Relaxed surfaces of Ni3Au5Ca8 (Cmm2)

Miller indices refer to the conventional cell with roughly a = 8.7 Å, b = 8.2 Å, c = 10.8 Å. A slab's termination, or an adsorbate's site, needn't be the most stable one. Unless it was free, the lattice is the bulk crystal's, which may come from another functional.

A (001) slab (5 Au, 8 Ca and 3 Ni atoms), relaxed in r2SCAN with the first 8 atoms held:
16
Lattice="5.9817 0 0 -0.3651 5.9705 0 0 0 23.4643" pbc="T T F"
Ni 1.401 1.489 9.703
Ni 4.216 4.481 9.703
Ca 4.418 1.471 10.545
Ca 1.198 4.5 10.545
Ca 1.435 1.526 12.823
Ca 4.181 4.445 12.823
Au 4.47 1.422 13.615
Au 1.146 4.549 13.615
Ca 0 0 7.588
Ca 2.808 2.985 7.605
Au 2.991 0 8.355
Au -0.183 2.985 8.355
Ni 0 0 15.012
Au 2.808 2.985 15.313
Ca 2.991 0 15.919
Ca -0.183 2.985 15.919

A (001) slab (5 Au, 8 Ca and 3 Ni atoms), relaxed in r2SCAN with the first 8 atoms held:
16
Lattice="5.9817 0 0 -0.3651 5.9705 0 0 0 23.4913" pbc="T T F"
Ni 0 0 9.771
Au 2.808 2.985 9.985
Ca 2.991 0 10.642
Ca -0.183 2.985 10.642
Ca 0 0 12.946
Ca 2.808 2.985 13.038
Au 2.991 0 13.765
Au -0.183 2.985 13.765
Ca 1.429 1.519 7.605
Ca 4.188 4.452 7.605
Au 4.468 1.424 8.305
Au 1.148 4.547 8.305
Ni 1.389 1.476 15.057
Ni 4.228 4.494 15.057
Ca 4.405 1.483 15.999
Ca 1.211 4.488 15.999
